Relaxed point defects in BaO (P63/mmc)

Each is one defect in a periodic cell, named by the atoms that it adds and removes. Nearby atoms may have rearranged, and its site needn't be the most stable one. Unless it was free, the lattice is the bulk crystal's, which may come from another functional.

K in place of one Ba atom (Ba23KO24, charge -1), loosely relaxed in r2SCAN:
48
Lattice="7.5737 0 -6.6157 -3.7869 6.5591 -6.6157 3.7869 6.5591 6.6157" pbc="T T T"
O 3.787 6.478 -9.879
Ba 3.772 4.369 -8.271
Ba 1.904 7.671 -8.31
Ba 5.663 7.655 -8.313
O 5.602 3.318 -6.661
O 0.001 6.562 -6.629
O 3.782 6.563 -6.603
O 1.905 9.844 -6.6
O 5.682 9.828 -6.601
K 7.58 2.183 -4.969
Ba 5.696 5.432 -4.975
Ba 1.885 5.474 -4.967
Ba -0.032 8.746 -4.973
Ba 3.79 8.742 -4.978
Ba 7.585 8.72 -4.972
Ba 5.711 12.05 -4.974
Ba 3.822 2.194 -4.945
Ba -1.914 5.495 -4.947
O 3.788 0.004 -3.3
O 1.884 3.293 -3.326
O 5.615 3.32 -3.267
O 0.003 6.553 -3.299
O 3.779 6.574 -3.313
O 7.582 6.558 -3.297
O 1.915 9.842 -3.316
O 5.679 9.818 -3.318
O -1.819 9.88 -3.266
Ba 3.796 4.384 -1.661
Ba 7.582 4.354 -1.693
Ba 1.897 7.663 -1.655
Ba 5.674 7.653 -1.654
Ba 0.013 10.918 -1.654
Ba 3.795 10.926 -1.659
Ba 1.881 1.12 -1.615
Ba -0.017 4.343 -1.615
Ba 9.501 7.656 -1.622
O 1.969 3.332 -0.048
O -0.001 6.549 -0.018
O 3.797 6.57 -0.001
O 7.588 6.562 -0.013
O 1.91 9.829 0.002
O 5.662 9.835 0.003
O 0.008 13.028 -0.048
Ba 5.701 5.476 1.646
Ba 1.886 5.44 1.669
Ba 3.787 8.736 1.671
O 3.807 6.555 3.293
O 1.887 9.828 3.287

K in place of one Ba atom (Ba23KO24, charge +1), relaxed in r2SCAN:
48
Lattice="7.5737 0 -6.6157 -3.7869 6.5591 -6.6157 3.7869 6.5591 6.6157" pbc="T T T"
O 3.799 6.586 -12.356
O 3.785 6.588 -10.815
Ba 3.753 4.33 -8.271
Ba 1.838 7.72 -8.277
Ba 5.747 7.684 -8.28
O 3.783 6.586 -6.885
O 5.54 3.356 -6.694
O 1.937 3.269 -6.628
O 0.062 6.563 -6.644
O 7.555 6.583 -6.624
O 1.868 9.802 -6.602
O 5.687 9.764 -6.635
Ba 3.857 2.177 -4.957
K 7.577 2.506 -4.961
Ba 1.956 5.44 -4.962
Ba 5.68 5.46 -4.973
Ba -0.064 8.738 -4.963
Ba 3.746 8.698 -4.987
Ba 7.58 8.741 -4.962
Ba 5.44 11.882 -4.978
Ba -1.643 5.321 -4.948
O 3.79 6.575 -3.376
O 1.922 3.242 -3.317
O 5.62 3.365 -3.265
O 0.06 6.49 -3.293
O 7.595 6.578 -3.299
O 1.855 9.83 -3.292
O 5.62 9.799 -3.316
O 9.463 9.768 -3.285
O -1.749 9.915 -3.224
Ba 7.566 4.35 -1.714
Ba 3.786 4.407 -1.653
Ba 1.902 7.639 -1.653
Ba 5.675 7.641 -1.655
Ba 3.789 10.909 -1.654
Ba 1.95 1.161 -1.637
Ba 0.009 4.352 -1.59
Ba 9.399 7.686 -1.642
Ba 0.035 10.891 -1.649
O 1.957 3.367 -0.04
O 7.52 6.49 -0.012
O 1.961 9.798 0.007
O 3.79 6.574 0.07
Ba 5.624 5.441 1.66
Ba 1.903 5.459 1.668
Ba 3.834 8.698 1.681
O 7.517 6.562 3.338
O 3.792 6.588 3.58

One O vacancy (Ba24O23, charge +2), loosely relaxed in r2SCAN:
47
Lattice="7.5737 0 -6.6157 -3.7869 6.5591 -6.6157 3.7869 6.5591 6.6157" pbc="T T T"
O 3.79 6.558 -10.244
Ba 1.904 7.666 -8.25
Ba 3.766 4.38 -8.248
Ba 5.686 7.637 -8.246
O 3.789 6.562 -6.704
O 1.897 3.278 -6.615
O 5.683 3.255 -6.631
O -0.02 6.569 -6.631
O 5.703 9.853 -6.629
Ba 3.829 2.184 -5.015
Ba 1.92 5.453 -4.95
Ba 5.686 5.49 -4.951
Ba -0.016 8.714 -5.02
Ba 7.561 8.779 -5.021
Ba -1.787 5.405 -4.851
Ba 3.77 8.731 -4.949
Ba 7.578 2.304 -4.85
Ba 5.583 11.965 -4.85
O 1.951 3.25 -3.319
O -1.891 3.278 -3.307
O 5.739 3.314 -3.3
O 0.004 6.496 -3.3
O 3.792 6.557 -3.308
O 7.575 6.625 -3.318
O -1.889 9.837 -3.309
O 1.839 9.807 -3.316
O 5.629 9.867 -3.303
Ba 2.003 1.159 -1.766
Ba 9.366 7.709 -1.763
Ba -0.002 10.815 -1.766
Ba 3.805 4.38 -1.666
Ba 1.897 7.628 -1.668
Ba 5.661 7.667 -1.668
Ba 0.021 4.34 -1.599
Ba 7.598 4.405 -1.603
Ba 3.757 10.934 -1.603
O 1.874 3.265 0.014
O 5.685 3.28 -0.002
O 7.598 6.546 0.015
O 0.005 6.56 -0.002
O 1.898 9.864 0.01
O 3.79 6.557 0.087
Ba 5.672 5.449 1.633
Ba 1.891 5.48 1.632
Ba 3.809 8.741 1.633
O 7.576 6.558 3.306
O 3.792 6.562 3.627

One O vacancy (Ba24O23, charge +1, atomic moments summing to 0.3 μB), loosely relaxed in r2SCAN:
47
Lattice="7.5737 0 -6.6157 -3.7869 6.5591 -6.6157 3.7869 6.5591 6.6157" pbc="T T T"
O 3.79 6.559 -10.044
O 0.003 6.558 -9.924
Ba 3.777 4.379 -8.255
Ba 5.683 7.639 -8.253
Ba 1.904 7.661 -8.253
O 3.788 6.558 -6.651
O 1.899 3.279 -6.617
O 5.683 3.276 -6.623
O -0.001 6.56 -6.623
O 5.686 9.838 -6.623
Ba 3.817 2.186 -5.001
Ba 1.908 5.451 -4.953
Ba 5.69 5.481 -4.955
Ba -0.008 8.724 -5.002
Ba 3.775 8.741 -4.953
Ba 7.566 8.766 -5.002
Ba 7.582 2.251 -4.885
Ba -1.835 5.426 -4.884
Ba 5.625 11.997 -4.89
O -1.891 3.278 -3.308
O 1.926 3.255 -3.307
O 5.719 3.292 -3.308
O -0.004 6.527 -3.309
O 3.79 6.558 -3.311
O 7.583 6.595 -3.308
O -1.889 9.837 -3.308
O 1.859 9.826 -3.307
O 5.656 9.862 -3.309
Ba 1.953 1.12 -1.728
Ba 3.805 4.382 -1.663
Ba 1.896 7.635 -1.663
Ba 5.665 7.664 -1.665
Ba 9.419 7.688 -1.731
Ba -0.005 10.873 -1.732
Ba 0.012 4.353 -1.616
Ba 7.588 4.396 -1.617
Ba 3.764 10.931 -1.614
O 1.894 3.279 0.005
O 5.684 3.279 -0.002
O 0.004 6.56 -0.002
O 3.791 6.56 0.038
O 7.58 6.559 0.005
O 1.894 9.84 0.004
Ba 1.892 5.475 1.638
Ba 5.679 5.454 1.636
Ba 3.804 8.746 1.636
O 3.791 6.56 3.421

One interstitial O atom (Ba24O25, charge -1, atomic moments summing to 0.9 μB), loosely relaxed in r2SCAN:
49
Lattice="7.5737 0 -6.6157 -3.7869 6.5591 -6.6157 3.7869 6.5591 6.6157" pbc="T T T"
O 3.749 6.499 -9.89
Ba 3.77 4.372 -8.252
Ba 1.937 7.655 -8.272
Ba 5.684 7.659 -8.332
O 0.365 6.369 -6.712
O 5.624 3.293 -6.618
O 3.882 6.594 -6.608
O 7.529 6.609 -6.623
O 5.656 9.83 -6.634
O 7.456 13.029 -6.623
O -2.038 7.552 -5.845
Ba 1.962 5.444 -4.956
Ba 5.686 5.488 -4.961
Ba -0.028 8.732 -5.024
Ba 7.546 8.743 -4.981
Ba 3.778 8.752 -4.973
Ba 3.785 2.172 -4.941
Ba 7.495 2.284 -4.922
Ba -1.846 5.332 -4.91
Ba 5.671 12.001 -4.922
O 1.884 3.264 -3.314
O 5.589 3.332 -3.268
O 9.458 3.357 -3.307
O 0.057 6.53 -3.313
O 3.821 6.625 -3.303
O 7.551 6.57 -3.302
O 1.852 9.821 -3.299
O 5.672 9.83 -3.314
O 3.796 13.086 -3.329
O 9.411 9.7 -3.247
Ba 1.943 1.107 -1.7
Ba 1.895 7.645 -1.662
Ba 9.447 7.635 -1.653
Ba -0.001 10.902 -1.68
Ba -0.017 4.395 -1.642
Ba 3.791 4.439 -1.646
Ba 7.558 4.392 -1.648
Ba 5.694 7.66 -1.647
Ba 3.81 10.896 -1.638
O 1.889 3.681 -0.075
O 5.698 3.308 -0.002
O 7.566 6.537 0.009
O 3.845 6.634 0.029
O 1.887 9.776 -0.011
O 5.713 9.791 0.01
Ba 1.904 5.542 1.655
Ba 5.679 5.452 1.661
Ba 3.799 8.744 1.674
O 3.837 6.57 3.347

One interstitial Ba atom (Ba25O24, charge +2), loosely relaxed in r2SCAN:
49
Lattice="7.5737 0 -6.6157 -3.7869 6.5591 -6.6157 3.7869 6.5591 6.6157" pbc="T T T"
O 3.911 6.589 -10.1
Ba 5.68 7.654 -8.322
Ba 3.738 4.377 -8.203
Ba 1.872 7.716 -8.156
O 0.08 6.62 -6.719
O 3.758 6.606 -6.667
O 5.736 9.847 -6.668
O 5.589 3.322 -6.549
O 1.977 9.897 -6.55
Ba -1.895 7.651 -5.678
Ba 3.692 2.244 -5.077
Ba 5.573 5.567 -4.975
Ba 7.545 8.599 -4.975
Ba 3.933 8.792 -4.977
Ba 1.85 5.514 -4.94
Ba 5.751 12.042 -4.94
Ba 7.059 2.454 -4.583
Ba -1.852 4.884 -4.582
Ba 0.489 9.059 -4.587
O -0.081 6.647 -3.479
O 3.894 0.092 -3.403
O 1.764 3.326 -3.405
O 7.553 6.449 -3.347
O 3.705 6.634 -3.346
O 5.789 9.875 -3.345
O 5.451 3.465 -3.16
O 9.418 9.547 -3.16
O 2.171 9.942 -3.161
Ba 1.893 1.096 -2.191
Ba 5.682 7.653 -1.739
Ba 3.688 4.419 -1.631
Ba 7.597 4.417 -1.584
Ba 9.477 7.546 -1.629
Ba 1.918 7.61 -1.585
Ba 3.876 10.997 -1.63
Ba -0.043 4.323 -1.541
Ba 0.065 10.919 -1.543
O 1.804 3.315 -0.106
O -0.021 6.508 -0.052
O 0.014 13.022 -0.109
O 3.83 6.561 -0.046
O 7.554 6.593 -0.044
O 5.664 9.804 -0.046
O 1.905 9.736 0.067
Ba 5.782 5.52 1.542
Ba 3.79 8.631 1.538
Ba 1.879 5.401 1.675
O 1.861 3.165 3.134
O 3.814 6.424 3.21

O in place of one Ba atom (Ba23O25, charge -2), loosely relaxed in r2SCAN:
48
Lattice="7.5737 0 -6.6157 -3.7869 6.5591 -6.6157 3.7869 6.5591 6.6157" pbc="T T T"
O 0.006 6.586 -9.869
O 3.793 6.407 -9.841
Ba 3.672 4.386 -8.337
Ba 5.658 7.633 -8.341
Ba 1.94 7.703 -8.323
O 5.326 3.45 -6.782
O 1.856 3.287 -6.588
O 0.039 6.557 -6.6
O 3.786 6.555 -6.589
O 1.952 9.847 -6.561
O 5.732 9.797 -6.576
O 6.515 2.774 -6.179
Ba -0.034 8.74 -4.951
Ba 3.835 8.734 -4.981
Ba 5.77 12.102 -5.011
Ba 3.889 2.176 -4.865
Ba 5.75 5.38 -4.927
Ba -1.898 5.498 -4.91
Ba 1.92 5.461 -4.94
Ba 7.602 8.699 -4.943
O 1.907 3.288 -3.291
O 0.033 6.534 -3.262
O 7.588 6.515 -3.275
O 3.838 6.603 -3.301
O 1.979 9.799 -3.293
O 5.665 9.832 -3.306
O 9.476 9.795 -3.275
O 5.526 3.373 -3.164
O -1.726 9.896 -3.189
Ba 7.616 4.301 -1.717
Ba 3.825 4.449 -1.615
Ba 1.941 7.624 -1.63
Ba 9.557 7.608 -1.552
Ba 5.72 7.661 -1.615
Ba 0.091 10.852 -1.645
Ba 3.777 10.926 -1.625
Ba 1.872 1.115 -1.483
Ba 0.045 4.309 -1.538
O 2.154 3.348 -0.062
O 0.085 12.834 -0.074
O 0.019 6.523 0.01
O 7.613 6.545 0.009
O 3.864 6.607 0.041
O 1.953 9.751 0.047
Ba 1.896 5.338 1.691
Ba 5.727 5.463 1.694
Ba 3.82 8.727 1.715
O 3.8 6.537 3.314

O in place of one Ba atom (Ba23O25, charge -4), loosely relaxed in r2SCAN:
48
Lattice="7.5737 0 -6.6157 -3.7869 6.5591 -6.6157 3.7869 6.5591 6.6157" pbc="T T T"
O 3.854 6.287 -9.91
Ba 5.686 7.604 -8.427
Ba 1.853 7.673 -8.434
Ba 3.753 4.277 -8.332
O 3.789 8.747 -7.665
O 5.587 3.26 -6.8
O -0.043 6.533 -6.712
O 3.864 6.123 -6.515
O 6.03 10.116 -6.522
Ba 3.794 8.745 -5.191
Ba 1.885 5.419 -5.061
Ba 7.624 8.757 -5.062
Ba 3.828 2.197 -5.041
Ba 5.767 5.307 -5.045
Ba -1.921 5.492 -5.043
Ba -0.166 8.755 -5.049
Ba 5.78 12.167 -5.047
O 1.849 3.257 -3.419
O 0.077 6.484 -3.435
O 3.773 6.635 -3.395
O 7.603 6.662 -3.436
O 1.972 9.812 -3.396
O 5.63 9.787 -3.393
O 5.408 3.36 -3.296
Ba 7.615 4.402 -1.815
Ba 5.666 7.641 -1.801
Ba 1.894 7.667 -1.797
Ba 3.804 10.927 -1.798
Ba 1.866 1.139 -1.66
Ba -0.025 4.326 -1.662
Ba 3.719 4.457 -1.722
Ba 9.524 7.649 -1.665
Ba 0.106 10.949 -1.725
O 1.933 3.371 -0.185
O 0.05 6.528 -0.095
O 7.58 6.61 -0.095
O 3.759 6.651 -0.093
O 1.989 9.82 -0.097
O 5.622 9.766 -0.092
O 5.27 3.449 0.093
Ba 1.89 5.422 1.576
Ba 5.653 5.498 1.559
Ba 3.788 8.747 1.573
O 7.474 6.533 3.184
O 3.792 6.608 3.194
O 1.933 9.813 3.197
O 2.103 3.464 3.316
O 3.846 6.476 6.427

O in place of one Ba atom (Ba23O25, charge -1, atomic moments summing to 0.9 μB), loosely relaxed in r2SCAN:
48
Lattice="7.5737 0 -6.6157 -3.7869 6.5591 -6.6157 3.7869 6.5591 6.6157" pbc="T T T"
O -0.007 6.584 -9.876
O 3.784 6.397 -9.839
Ba 3.677 4.379 -8.334
Ba 5.664 7.625 -8.334
Ba 1.934 7.676 -8.309
O 5.351 3.451 -6.766
O 0.044 6.558 -6.603
O 3.793 6.552 -6.584
O 1.953 9.843 -6.582
O 5.709 9.802 -6.595
O 6.529 2.797 -6.149
Ba 1.928 5.45 -4.951
Ba 3.832 8.729 -4.975
Ba 5.766 12.096 -4.992
Ba 3.867 2.166 -4.878
Ba 5.756 5.405 -4.932
Ba -1.898 5.499 -4.906
Ba -0.01 8.728 -4.94
Ba 7.6 8.722 -4.945
O -1.863 3.242 -3.265
O 1.91 3.272 -3.281
O 0.045 6.529 -3.266
O 7.601 6.544 -3.273
O 3.842 6.582 -3.285
O 1.965 9.794 -3.299
O 5.66 9.827 -3.312
O 5.525 3.386 -3.17
O -1.709 9.891 -3.204
Ba 7.628 4.328 -1.698
Ba 0.032 4.332 -1.566
Ba 3.832 4.422 -1.623
Ba 1.929 7.628 -1.626
Ba 9.553 7.617 -1.552
Ba 5.722 7.65 -1.614
Ba 0.083 10.846 -1.642
Ba 3.781 10.928 -1.629
Ba 1.884 1.101 -1.512
O 2.152 3.382 -0.069
O 0.086 12.829 -0.084
O 0.008 6.543 0.011
O 7.608 6.54 0.013
O 3.831 6.57 0.042
O 1.953 9.771 0.047
O 5.645 9.827 0.031
Ba 1.886 5.371 1.702
Ba 5.718 5.453 1.689
Ba 3.819 8.725 1.709
O 3.8 6.538 3.324

O in place of one Ba atom (Ba23O25, charge -3, atomic moments summing to 0.9 μB), loosely relaxed in r2SCAN:
48
Lattice="7.5737 0 -6.6157 -3.7869 6.5591 -6.6157 3.7869 6.5591 6.6157" pbc="T T T"
O 3.806 6.325 -9.911
Ba 5.726 7.567 -8.484
Ba 1.932 7.7 -8.398
Ba 3.744 4.279 -8.343
O 3.909 8.849 -7.509
O 5.579 3.3 -6.799
O -0.016 6.542 -6.722
O 5.802 9.915 -6.669
O 3.805 6.165 -6.56
Ba 5.74 5.348 -5.084
Ba -0.175 8.756 -5.073
Ba 3.863 2.2 -5.02
Ba 1.881 5.403 -5.05
Ba -1.919 5.503 -5.044
Ba 3.734 8.722 -5.037
Ba 7.602 8.747 -5.049
Ba 5.745 12.119 -5.038
O 7.65 6.711 -3.456
O 1.866 3.222 -3.433
O 0.102 6.505 -3.431
O 3.782 6.621 -3.375
O 5.622 9.799 -3.445
O 1.955 9.852 -3.365
O 5.476 3.378 -3.28
Ba 7.568 4.477 -1.914
Ba 1.899 7.664 -1.756
Ba 5.677 7.65 -1.765
Ba 0.086 10.93 -1.774
Ba 3.8 10.945 -1.751
Ba 1.876 1.121 -1.659
Ba -0.019 4.321 -1.669
Ba 3.721 4.438 -1.725
Ba 9.544 7.669 -1.652
O 1.922 3.344 -0.203
O 0.025 12.942 -0.167
O 0.03 6.543 -0.108
O 3.781 6.634 -0.084
O 7.607 6.6 -0.109
O 1.937 9.831 -0.079
O 5.599 9.757 -0.113
O 5.288 3.449 0.09
Ba 1.895 5.416 1.547
Ba 5.693 5.504 1.556
Ba 3.782 8.733 1.586
O 3.824 6.572 3.204
O 7.616 6.582 3.211
O 1.917 9.825 3.186
O 2.065 3.453 3.296

Ba in place of one O atom (Ba25O23, charge +2, atomic moments summing to 1.1 μB), loosely relaxed in r2SCAN:
48
Lattice="7.5737 0 -6.6157 -3.7869 6.5591 -6.6157 3.7869 6.5591 6.6157" pbc="T T T"
O 3.781 6.542 -10.338
O 5.676 9.822 -9.92
Ba 3.747 4.371 -8.26
Ba 5.69 7.593 -8.255
Ba 1.923 7.677 -8.265
O 3.783 6.549 -6.739
O 5.633 3.287 -6.636
O 7.575 6.547 -6.61
O 0.055 6.578 -6.642
O 1.896 9.827 -6.609
O 5.679 9.767 -6.64
Ba 7.562 13.093 -6.609
Ba 3.838 2.173 -5.052
Ba -0.024 8.682 -5.06
Ba 7.547 8.783 -5.056
Ba 1.952 5.456 -4.957
Ba 5.644 5.507 -4.958
Ba 3.763 8.675 -4.953
Ba 7.54 2.48 -4.725
Ba -1.601 5.333 -4.723
Ba 5.43 11.825 -4.729
O 1.947 3.327 -3.361
O 7.49 6.566 -3.363
O 1.92 9.751 -3.359
O 5.657 3.345 -3.251
O 3.787 6.544 -3.301
O 3.785 13.105 -3.303
O 0.084 6.53 -3.239
O 5.628 9.769 -3.245
Ba 2.143 1.27 -1.878
Ba 9.177 7.761 -1.877
Ba 0.031 10.606 -1.889
Ba 3.815 4.412 -1.651
Ba 0.024 4.313 -1.551
Ba 7.599 4.411 -1.55
Ba 1.929 7.592 -1.65
Ba 5.619 7.642 -1.648
Ba 3.732 10.919 -1.551
O 1.895 3.332 0.032
O 7.517 6.515 0.036
O 1.939 9.811 0.031
O 5.679 9.828 0.005
O 3.785 6.544 0.13
Ba 3.831 8.719 1.65
Ba 5.644 5.424 1.657
Ba 1.886 5.502 1.655
O 1.896 9.823 3.312
O 3.789 6.546 3.737

Ba in place of one O atom (Ba25O23, charge +4), loosely relaxed in r2SCAN:
48
Lattice="7.5737 0 -6.6157 -3.7869 6.5591 -6.6157 3.7869 6.5591 6.6157" pbc="T T T"
O 3.714 6.341 -10.633
Ba 1.9 7.737 -8.27
Ba 3.758 4.356 -8.239
Ba 5.722 7.678 -8.108
O 3.772 6.555 -6.777
O 5.642 3.322 -6.663
O 5.932 10.061 -6.708
O 1.84 3.335 -6.605
O -0.107 6.613 -6.57
Ba 7.512 12.037 -6.568
Ba -0.013 8.709 -5.238
Ba 3.79 2.24 -5.007
Ba 1.987 5.519 -4.962
Ba 3.855 8.683 -4.966
Ba 7.475 2.261 -4.905
Ba 5.696 5.47 -4.922
Ba 7.615 8.795 -4.934
Ba -1.469 5.47 -4.469
Ba 5.184 11.853 -4.475
O 2.248 9.866 -3.462
O 9.252 3.115 -3.4
O 1.842 3.342 -3.355
O 5.685 3.3 -3.319
O 3.812 6.554 -3.297
O 7.541 6.587 -3.292
O 5.729 9.675 -3.263
O 3.667 0.186 -3.196
O 0.162 6.837 -3.171
Ba 0.069 10.319 -2.403
Ba 1.921 1.249 -1.794
Ba 9.264 7.751 -1.751
Ba 3.784 4.399 -1.715
Ba 7.626 4.418 -1.656
Ba 5.666 7.647 -1.654
Ba 2.02 7.652 -1.61
Ba 0.042 4.394 -1.509
Ba 3.706 11.004 -1.491
O 5.693 3.305 -0.065
O 1.837 3.312 -0.002
O 1.721 10.211 -0.028
O 7.668 6.516 0.107
O 0.038 6.613 0.05
O 3.731 6.564 0.186
Ba 5.668 5.468 1.512
Ba 1.814 5.468 1.645
Ba 3.825 8.809 1.625
O 1.99 9.783 3.301
O 3.708 6.301 4.101

Ba in place of one O atom (Ba25O23, charge -2), loosely relaxed in r2SCAN:
48
Lattice="7.5737 0 -6.6157 -3.7869 6.5591 -6.6157 3.7869 6.5591 6.6157" pbc="T T T"
O 3.787 6.537 -9.954
O 5.681 9.829 -9.918
Ba 3.735 4.407 -8.307
Ba 5.663 7.575 -8.303
Ba 1.964 7.659 -8.311
O 5.594 3.43 -6.633
O 7.572 6.548 -6.613
O 0.17 6.554 -6.628
O 3.787 6.555 -6.634
O 5.587 9.677 -6.626
O 1.894 9.823 -6.609
Ba 3.854 2.177 -5.053
Ba -0.022 8.686 -5.06
Ba 1.952 5.426 -4.965
Ba 5.665 5.513 -4.973
Ba 7.545 8.778 -5.041
Ba 3.741 8.68 -4.949
Ba 7.566 2.433 -4.83
Ba -1.664 5.349 -4.828
Ba 5.459 11.866 -4.823
O 1.992 3.297 -3.342
O 5.693 3.351 -3.274
O 0.076 6.482 -3.266
O 3.784 6.543 -3.304
O 7.496 6.61 -3.339
O 1.876 9.746 -3.33
O 5.582 9.8 -3.263
O 9.467 9.829 -3.303
O 3.786 13.105 -3.303
Ba 2.116 1.23 -1.783
Ba 9.237 7.745 -1.784
Ba 0.005 10.667 -1.77
Ba 3.834 4.413 -1.651
Ba 0.03 4.311 -1.562
Ba 1.91 7.581 -1.633
Ba 5.616 7.663 -1.646
Ba 3.72 10.917 -1.552
Ba 7.593 4.405 -1.547
O 1.986 3.417 0.023
O 3.786 6.541 0.028
O 7.404 6.541 0.02
O 1.979 9.664 0.025
O 5.679 9.823 0.004
Ba 0.002 13.091 0.004
Ba 5.61 5.434 1.701
Ba 1.906 5.524 1.696
Ba 3.834 8.689 1.704
O 3.789 6.554 3.344

Ba in place of one O atom (Ba25O23, charge +3, atomic moments summing to 0.4 μB), loosely relaxed in r2SCAN:
48
Lattice="7.5737 0 -6.6157 -3.7869 6.5591 -6.6157 3.7869 6.5591 6.6157" pbc="T T T"
O 3.722 6.339 -10.617
O 5.499 9.653 -10.007
Ba 3.747 4.371 -8.251
Ba 1.861 7.734 -8.281
Ba 5.702 7.667 -8.118
O 3.738 6.577 -6.785
O 5.872 10.031 -6.697
O 1.845 3.337 -6.602
O 5.584 3.397 -6.639
O -0.115 6.61 -6.575
Ba 7.567 12.047 -6.568
Ba -0.025 8.703 -5.227
Ba 3.778 2.241 -5.003
Ba 1.987 5.518 -4.954
Ba 3.847 8.69 -4.984
Ba 7.479 2.295 -4.926
Ba 5.69 5.486 -4.914
Ba 7.614 8.794 -4.931
Ba -1.468 5.464 -4.469
Ba 5.208 11.867 -4.535
O 2.217 9.823 -3.457
O 1.829 3.363 -3.35
O -1.8 3.233 -3.286
O 5.639 3.292 -3.305
O 3.819 6.559 -3.308
O 7.559 6.556 -3.29
O 5.712 9.696 -3.269
O 3.641 0.117 -3.216
O 0.166 6.796 -3.164
Ba 0.062 10.288 -2.371
Ba 1.885 1.263 -1.783
Ba 3.795 4.418 -1.694
Ba 5.69 7.657 -1.651
Ba 9.338 7.759 -1.707
Ba 7.619 4.414 -1.632
Ba 2.026 7.645 -1.603
Ba 0.046 4.394 -1.472
Ba 3.707 10.996 -1.514
O 5.686 3.286 -0.052
O 1.902 3.394 0.007
O 0.026 6.645 0.046
O 1.812 10.14 0.01
O 7.643 6.539 0.09
O 3.763 6.587 0.148
Ba 5.643 5.473 1.579
Ba 3.81 8.804 1.62
Ba 1.855 5.497 1.697
O 3.736 6.222 3.85

Ba in place of one O atom (Ba25O23, charge +1, atomic moments summing to 0.5 μB), loosely relaxed in r2SCAN:
48
Lattice="7.5737 0 -6.6157 -3.7869 6.5591 -6.6157 3.7869 6.5591 6.6157" pbc="T T T"
O 3.785 6.6 -10.273
O 5.678 9.826 -9.92
Ba 3.736 4.391 -8.29
Ba 5.679 7.587 -8.295
Ba 1.942 7.675 -8.298
O 3.791 6.549 -6.729
O 5.587 3.348 -6.637
O 7.571 6.547 -6.611
O 0.153 6.564 -6.634
O 5.629 9.729 -6.641
O 1.891 9.825 -6.611
Ba -0.016 8.671 -5.053
Ba 7.549 8.783 -5.053
Ba 3.837 2.173 -5.047
Ba 1.964 5.445 -4.963
Ba 5.649 5.516 -4.96
Ba 3.75 8.674 -4.965
Ba 7.548 2.492 -4.769
Ba -1.612 5.322 -4.784
Ba 5.422 11.83 -4.785
O 7.503 6.591 -3.362
O 1.958 3.307 -3.35
O 5.673 3.362 -3.258
O 3.787 6.546 -3.303
O 1.901 9.73 -3.349
O 5.618 9.784 -3.256
O 9.468 9.828 -3.303
O 3.783 13.107 -3.302
O 0.07 6.498 -3.242
Ba 2.142 1.263 -1.817
Ba 9.185 7.777 -1.824
Ba 0.024 10.599 -1.842
Ba 3.822 4.423 -1.64
Ba 7.589 4.419 -1.551
Ba 1.923 7.576 -1.645
Ba 5.609 7.649 -1.642
Ba 3.734 10.921 -1.56
Ba 0.029 4.308 -1.549
O 1.947 3.365 0.036
O 7.421 6.531 0.026
O 1.986 9.747 0.03
O 5.677 9.827 0.005
Ba 0.011 13.102 0.003
O 3.78 6.547 0.122
Ba 5.631 5.42 1.69
Ba 1.893 5.51 1.69
Ba 3.835 8.702 1.683
O 3.786 6.488 3.668
